Relaxed structures from a DFT study of these cases:
- the added Cu atom (originally bonded to 3 Cu) carrying 1 acac on Cu(111) with an adatom
- the reaction Cu(acac)* + Hacac(g) → Cu(acac)2* + 0.5 H2(g) at the added Cu atom (originally bonded to 3 Cu) on Cu(111) with an adatom
- the reaction Cu(acac)2* → Cu(acac)2(g) at the added Cu atom (originally bonded to 3 Cu) on Cu(111) with an adatom
- the reaction Cu* + 2 Hacac(g) → Cu(acac)2(g) + H2(g) at the added Cu atom (originally bonded to 3 Cu) on Cu(111) with an adatom
- the etch reaction Cu(s) + 2 Hacac(g) → Cu(acac)2(g) + H2(g) of bulk Cu (Fm-3m)
- the added Cu atom (originally bonded to 3 Cu) carrying 2 acac on Cu(111) with an adatom

They can include metastable forms and reference structures, such as a clean host or a free molecule. Learned potentials proposed many of the starting structures, and made any amorphous part.

A slab (C10Cu76H14O4), relaxed in r2SCAN+rVV10 with the first 25 atoms held:
104
Lattice="12.5875 0 0 6.2938 10.9011 0 0 0 25" pbc="T T F"
Cu 1.259 0.727 6
Cu 3.776 0.727 6
Cu 6.294 0.727 6
Cu 8.811 0.727 6
Cu 11.329 0.727 6
Cu 2.518 2.907 6
Cu 5.035 2.907 6
Cu 7.553 2.907 6
Cu 10.07 2.907 6
Cu 12.588 2.907 6
Cu 3.776 5.087 6
Cu 6.294 5.087 6
Cu 8.811 5.087 6
Cu 11.329 5.087 6
Cu 13.846 5.087 6
Cu 5.035 7.267 6
Cu 7.553 7.267 6
Cu 10.07 7.267 6
Cu 12.588 7.267 6
Cu 15.105 7.267 6
Cu 6.294 9.448 6
Cu 8.811 9.448 6
Cu 11.329 9.448 6
Cu 13.846 9.448 6
Cu 16.364 9.448 6
Cu 2.522 1.458 8.018
Cu 5.038 1.457 8.021
Cu 7.554 1.45 8.024
Cu 10.071 1.455 8.021
Cu 12.595 1.454 8.018
Cu 3.778 3.634 8.013
Cu 8.803 3.638 8.041
Cu 10.073 5.816 8.037
Cu 15.104 5.81 8.016
Cu 8.81 7.995 8.022
Cu 13.842 7.992 8.02
Cu 16.362 7.995 8.024
Cu 7.555 10.179 8.018
Cu 10.074 10.176 8.024
Cu 12.585 10.174 8.022
Cu 15.104 10.175 8.025
Cu 17.625 10.175 8.021
Cu 6.312 3.641 8.052
Cu 11.345 3.64 8.054
Cu 13.829 3.646 8.062
Cu 5.051 5.828 8.06
Cu 7.533 5.81 8.093
Cu 12.567 5.794 8.102
Cu 6.293 7.973 8.062
Cu 11.326 7.975 8.056
Cu 11.335 2.148 10.031
Cu 1.278 2.155 10.05
Cu 6.297 2.162 10.048
Cu 10.077 4.337 10.023
Cu 2.543 4.362 10.044
Cu 5.027 4.351 10.025
Cu 8.815 6.582 10.031
Cu 13.869 6.553 10.03
Cu 16.346 6.55 10.049
Cu 12.593 8.735 10.047
Cu 7.555 8.754 10.034
Cu 6.296 10.9 10.049
Cu 2.523 0.011 10.058
Cu 5.039 0.007 10.06
Cu 8.82 2.148 10.055
Cu 3.782 2.179 10.051
Cu 15.101 8.728 10.059
Cu 17.601 8.745 10.051
Cu 10.066 8.758 10.061
Cu 13.846 10.895 10.063
Cu 16.362 10.895 10.061
Cu 7.59 4.336 10.152
Cu 11.294 6.565 10.154
Cu 12.619 4.318 10.255
Cu 6.267 6.582 10.251
Cu 9.442 5.448 12.143
O 7.645 4.563 12.366
O 11.236 6.332 12.376
C 12.527 4.333 12.528
C 6.353 6.561 12.525
C 6.543 5.155 12.619
C 12.337 5.738 12.628
H 5.488 3.289 12.71
H 13.39 7.605 12.728
H 13.531 3.987 12.759
H 5.349 6.906 12.754
H 12.846 1.735 12.907
C 11.475 3.416 12.922
H 4.447 4.728 12.922
H 14.433 6.166 12.926
C 7.405 7.476 12.921
H 6.034 9.158 12.905
O 10.271 3.712 13.003
O 8.608 7.178 13.008
H 11.119 1.319 13.11
C 5.426 4.294 13.129
C 13.454 6.597 13.14
H 7.761 9.574 13.098
C 11.9 2.038 13.359
C 6.982 8.856 13.354
H 5.545 4.215 14.216
H 13.341 6.668 14.228
H 12.019 2.045 14.447
H 6.867 8.854 14.442

A slab (C10Cu76H14O4), relaxed in r2SCAN+rVV10 with the first 25 atoms held:
104
Lattice="12.5875 0 0 6.2938 10.9011 0 0 0 25" pbc="T T F"
Cu 1.259 0.727 6
Cu 3.776 0.727 6
Cu 6.294 0.727 6
Cu 8.811 0.727 6
Cu 11.329 0.727 6
Cu 2.518 2.907 6
Cu 5.035 2.907 6
Cu 7.553 2.907 6
Cu 10.07 2.907 6
Cu 12.588 2.907 6
Cu 3.776 5.087 6
Cu 6.294 5.087 6
Cu 8.811 5.087 6
Cu 11.329 5.087 6
Cu 13.846 5.087 6
Cu 5.035 7.267 6
Cu 7.553 7.267 6
Cu 10.07 7.267 6
Cu 12.588 7.267 6
Cu 15.105 7.267 6
Cu 6.294 9.448 6
Cu 8.811 9.448 6
Cu 11.329 9.448 6
Cu 13.846 9.448 6
Cu 16.364 9.448 6
Cu 2.522 1.458 8.018
Cu 5.038 1.457 8.02
Cu 7.555 1.45 8.024
Cu 10.071 1.455 8.021
Cu 12.595 1.454 8.018
Cu 3.778 3.634 8.013
Cu 8.803 3.638 8.041
Cu 10.073 5.816 8.038
Cu 15.104 5.81 8.016
Cu 8.81 7.995 8.022
Cu 13.842 7.992 8.02
Cu 16.362 7.995 8.024
Cu 7.555 10.179 8.018
Cu 10.074 10.176 8.024
Cu 12.585 10.174 8.022
Cu 15.104 10.175 8.025
Cu 17.625 10.175 8.021
Cu 6.313 3.641 8.052
Cu 11.345 3.64 8.054
Cu 13.829 3.646 8.062
Cu 5.051 5.828 8.06
Cu 7.533 5.81 8.092
Cu 12.567 5.794 8.102
Cu 6.293 7.973 8.063
Cu 11.326 7.974 8.056
Cu 11.336 2.148 10.031
Cu 1.278 2.155 10.05
Cu 6.297 2.161 10.047
Cu 10.078 4.337 10.023
Cu 2.543 4.362 10.044
Cu 5.027 4.351 10.024
Cu 8.814 6.583 10.031
Cu 13.869 6.553 10.03
Cu 16.346 6.55 10.049
Cu 12.593 8.735 10.046
Cu 7.555 8.754 10.035
Cu 6.296 10.899 10.049
Cu 2.523 0.011 10.058
Cu 5.039 0.007 10.06
Cu 8.82 2.147 10.055
Cu 3.782 2.179 10.05
Cu 15.101 8.728 10.058
Cu 17.601 8.745 10.052
Cu 10.065 8.758 10.062
Cu 13.846 10.895 10.063
Cu 16.363 10.895 10.061
Cu 7.591 4.336 10.152
Cu 11.293 6.565 10.154
Cu 12.619 4.319 10.255
Cu 6.266 6.582 10.252
Cu 9.442 5.448 12.142
O 7.65 4.561 12.362
O 11.232 6.334 12.373
C 12.529 4.34 12.527
C 6.352 6.555 12.525
C 6.547 5.151 12.617
C 12.334 5.744 12.625
H 5.494 3.282 12.702
H 13.383 7.614 12.721
H 13.533 3.998 12.759
H 5.347 6.897 12.755
H 12.857 1.744 12.906
C 11.48 3.42 12.92
H 4.452 4.718 12.928
H 14.429 6.177 12.93
C 7.401 7.474 12.92
H 6.022 9.15 12.905
O 10.274 3.712 13.001
O 8.606 7.18 13.005
H 11.132 1.321 13.11
C 5.433 4.285 13.127
C 13.448 6.608 13.138
H 7.748 9.574 13.099
C 11.91 2.043 13.358
C 6.972 8.852 13.353
H 5.558 4.199 14.213
H 13.329 6.684 14.225
H 12.03 2.052 14.446
H 6.857 8.848 14.442

A slab (C10Cu76H14O4), relaxed in r2SCAN+rVV10 with the first 25 atoms held:
104
Lattice="12.5875 0 0 6.2938 10.9011 0 0 0 25" pbc="T T F"
Cu 1.259 0.727 6
Cu 3.776 0.727 6
Cu 6.294 0.727 6
Cu 8.811 0.727 6
Cu 11.329 0.727 6
Cu 2.518 2.907 6
Cu 5.035 2.907 6
Cu 7.553 2.907 6
Cu 10.07 2.907 6
Cu 12.588 2.907 6
Cu 3.776 5.087 6
Cu 6.294 5.087 6
Cu 8.811 5.087 6
Cu 11.329 5.087 6
Cu 13.846 5.087 6
Cu 5.035 7.267 6
Cu 7.553 7.267 6
Cu 10.07 7.267 6
Cu 12.588 7.267 6
Cu 15.105 7.267 6
Cu 6.294 9.448 6
Cu 8.811 9.448 6
Cu 11.329 9.448 6
Cu 13.846 9.448 6
Cu 16.364 9.448 6
Cu 2.523 1.455 8.018
Cu 5.036 1.455 8.013
Cu 12.593 1.453 8.018
Cu 3.78 3.635 8.02
Cu 11.329 3.632 8.022
Cu 13.85 3.636 8.024
Cu 5.033 5.817 8.025
Cu 7.552 5.804 8.041
Cu 10.074 5.816 8.038
Cu 15.104 5.812 8.022
Cu 6.296 7.994 8.021
Cu 13.843 7.991 8.02
Cu 16.364 7.993 8.025
Cu 7.556 10.18 8.018
Cu 12.584 10.176 8.016
Cu 15.105 10.173 8.024
Cu 17.625 10.176 8.021
Cu 7.573 1.461 8.06
Cu 10.052 1.464 8.062
Cu 6.309 3.646 8.052
Cu 8.798 3.618 8.093
Cu 12.569 5.821 8.056
Cu 8.825 8.006 8.054
Cu 11.301 7.986 8.102
Cu 10.072 10.153 8.062
Cu 2.505 0.029 10.05
Cu 5.049 0.021 10.044
Cu 12.587 0.002 10.049
Cu 6.281 2.178 10.025
Cu 11.359 2.166 10.034
Cu 10.108 4.342 10.031
Cu 5.02 4.372 10.047
Cu 13.861 6.539 10.047
Cu 8.795 6.559 10.023
Cu 7.527 8.743 10.031
Cu 12.609 8.734 10.03
Cu 13.845 10.881 10.048
Cu 1.271 2.18 10.058
Cu 3.778 2.186 10.05
Cu 12.618 4.338 10.062
Cu 2.526 4.361 10.06
Cu 16.358 6.543 10.063
Cu 6.27 6.565 10.055
Cu 15.11 8.714 10.058
Cu 17.617 8.723 10.061
Cu 16.374 10.87 10.052
Cu 7.55 4.406 10.153
Cu 11.332 6.498 10.154
Cu 8.834 2.136 10.251
Cu 10.049 8.769 10.255
Cu 9.44 5.452 12.141
O 7.776 4.34 12.363
O 11.103 6.563 12.373
C 8.858 2.222 12.524
C 10.018 8.681 12.526
C 7.737 3.09 12.617
C 11.14 7.813 12.626
H 5.593 3.11 12.711
H 13.283 7.789 12.73
H 8.654 1.18 12.754
H 10.222 9.723 12.758
H 10.946 0.644 12.901
H 6.318 1.489 12.924
C 10.177 2.673 12.92
C 8.699 8.229 12.921
H 12.559 9.413 12.927
H 7.929 10.257 12.903
O 10.522 3.864 13.007
O 8.353 7.038 13.004
H 12.172 1.93 13.101
C 6.433 2.555 13.129
C 12.442 8.35 13.14
H 6.705 8.971 13.108
C 11.159 1.615 13.353
C 7.718 9.287 13.356
H 6.425 2.699 14.215
H 12.445 8.216 14.228
H 11.097 1.514 14.441
H 7.785 9.389 14.444

A slab (C10Cu76H14O4), relaxed in r2SCAN+rVV10 with the first 25 atoms held:
104
Lattice="12.5875 0 0 6.2938 10.9011 0 0 0 25" pbc="T T F"
Cu 1.259 0.727 6
Cu 3.776 0.727 6
Cu 6.294 0.727 6
Cu 8.811 0.727 6
Cu 11.329 0.727 6
Cu 2.518 2.907 6
Cu 5.035 2.907 6
Cu 7.553 2.907 6
Cu 10.07 2.907 6
Cu 12.588 2.907 6
Cu 3.776 5.087 6
Cu 6.294 5.087 6
Cu 8.811 5.087 6
Cu 11.329 5.087 6
Cu 13.846 5.087 6
Cu 5.035 7.267 6
Cu 7.553 7.267 6
Cu 10.07 7.267 6
Cu 12.588 7.267 6
Cu 15.105 7.267 6
Cu 6.294 9.448 6
Cu 8.811 9.448 6
Cu 11.329 9.448 6
Cu 13.846 9.448 6
Cu 16.364 9.448 6
Cu 5.031 1.45 8.028
Cu 2.512 1.453 8.026
Cu 7.552 1.453 8.024
Cu 10.073 1.463 8.02
Cu 3.772 3.627 8.025
Cu 6.29 3.628 8.025
Cu 8.816 3.638 8.037
Cu 5.032 5.809 8.022
Cu 7.548 5.809 8.013
Cu 10.07 5.81 8.005
Cu 12.6 5.794 8.031
Cu 15.114 5.809 8.016
Cu 11.332 8.002 8.004
Cu 13.845 7.994 8.02
Cu 16.38 8.002 8.048
Cu 10.069 10.168 8.035
Cu 12.587 10.176 8.031
Cu 15.103 10.175 8.021
Cu 17.63 10.174 8.048
Cu 12.589 1.437 8.054
Cu 13.825 3.64 8.07
Cu 11.345 3.653 8.081
Cu 6.306 8.003 8.074
Cu 8.796 8.011 8.061
Cu 7.544 10.161 8.084
Cu 10.033 0.023 10.034
Cu 6.28 6.493 10.04
Cu 8.789 6.501 10.008
Cu 11.354 6.546 9.963
Cu 13.879 6.547 10.018
Cu 2.549 0.014 10.054
Cu 5.044 0 10.067
Cu 7.546 0.003 10.065
Cu 12.579 0.05 10.119
Cu 1.267 2.18 10.07
Cu 3.778 2.179 10.063
Cu 6.289 2.172 10.061
Cu 8.801 2.183 10.054
Cu 11.319 2.186 10.056
Cu 5.027 4.346 10.065
Cu 7.531 4.34 10.061
Cu 2.533 4.358 10.054
Cu 10.042 4.379 10.082
Cu 3.777 6.527 10.059
Cu 10.114 8.711 10.079
Cu 12.598 8.722 10.064
Cu 15.092 8.726 10.056
Cu 17.575 8.701 10.093
Cu 7.617 8.678 10.2
Cu 12.597 4.384 10.273
O 6.231 9.39 11.665
Cu 10.138 6.969 11.974
O 8.562 8.064 12.521
C 12.415 4.746 12.574
O 10.046 4.999 12.707
H 13.195 4.024 12.799
C 11.075 4.284 12.804
O 11.958 7.078 12.833
H 16.393 9.233 12.845
H 11.696 2.217 12.901
C 12.757 6.11 12.869
C 5.924 9.281 12.925
H 17.067 10.847 12.908
H 9.925 2.483 12.952
H 14.873 5.654 12.981
H 14.459 7.392 13.013
C 10.896 2.864 13.271
C 14.158 6.396 13.34
C 17.179 9.837 13.313
C 7.975 8.04 13.641
C 6.724 8.662 13.868
H 10.929 2.853 14.365
H 14.163 6.38 14.435
H 17.027 9.849 14.391
H 8.626 6.232 14.528
C 8.641 7.301 14.762
H 9.692 7.596 14.813
H 6.336 8.62 14.877
H 8.16 7.466 15.723

A molecule (C10CuH14O4, net moment 1 μB), relaxed in r2SCAN+rVV10:
29
C10CuH14O4
Cu 0.004 0 0.001
O -0.752 0.629 1.634
C -0.65 1.805 2.103
C -1.351 2.027 3.413
C 0.043 2.859 1.5
C 0.72 2.741 0.282
C 1.438 3.931 -0.29
O 0.792 1.684 -0.42
H -2.413 1.806 3.291
H -1.232 3.043 3.783
H -0.964 1.322 4.15
H 0.056 3.816 2.001
H 1.347 4.813 0.339
H 1.039 4.145 -1.282
H 2.493 3.682 -0.419
O -0.775 -1.687 0.427
C -0.709 -2.743 -0.275
C -1.418 -3.935 0.303
C -0.044 -2.859 -1.5
C 0.642 -1.803 -2.109
C 1.329 -2.023 -3.428
O 0.748 -0.628 -1.639
H -0.993 -4.161 1.283
H -1.347 -4.812 -0.336
H -2.467 -3.683 0.464
H -0.061 -3.815 -2.003
H 2.389 -1.786 -3.322
H 0.92 -1.327 -4.162
H 1.217 -3.042 -3.789
